Relaxed surfaces of Ni10Ge2BTe3 (Amm2)

Miller indices refer to the conventional cell with roughly a = 5.1 Å, b = 5.1 Å, c = 19.6 Å. A slab's termination, or an adsorbate's site, needn't be the most stable one. Unless it was free, the lattice is the bulk crystal's, which may come from another functional.

A (001) slab (2 B, 4 Ge, 20 Ni and 6 Te atoms, net moment 1.8 μB), relaxed in r2SCAN with the first 12 atoms held:
32
Lattice="5.1343 0 0 0 5.1378 0 0 0 30.959" pbc="T T F"
Ni 1.295 1.296 12.243
Ni 3.84 1.296 12.243
Ni 1.295 3.842 12.243
Ni 3.84 3.842 12.243
B 0 0 12.737
Te 2.567 2.569 13.969
Te 2.567 0 17.014
Te 0 2.569 16.99
Ni 1.276 1.294 18.709
Ni 3.858 1.294 18.709
Ni 1.276 3.844 18.709
Ni 3.858 3.844 18.709
Te 0 0 7.133
Te 2.567 2.569 7.156
Ni 1.276 1.276 8.849
Ni 3.859 1.276 8.849
Ni 1.276 3.862 8.849
Ni 3.859 3.862 8.849
Ge 2.567 0 10.538
Ge 0 2.569 10.536
Ni 2.567 2.569 10.499
Ni 0 0 10.57
Ge 0 0 20.392
Ni 2.567 0 20.359
Ni 0 2.569 20.431
Ge 2.567 2.569 20.395
Ni 1.295 1.272 22.105
Ni 3.839 1.272 22.105
Ni 1.295 3.866 22.105
Ni 3.839 3.866 22.105
B 0 2.569 22.594
Te 2.567 0 23.83
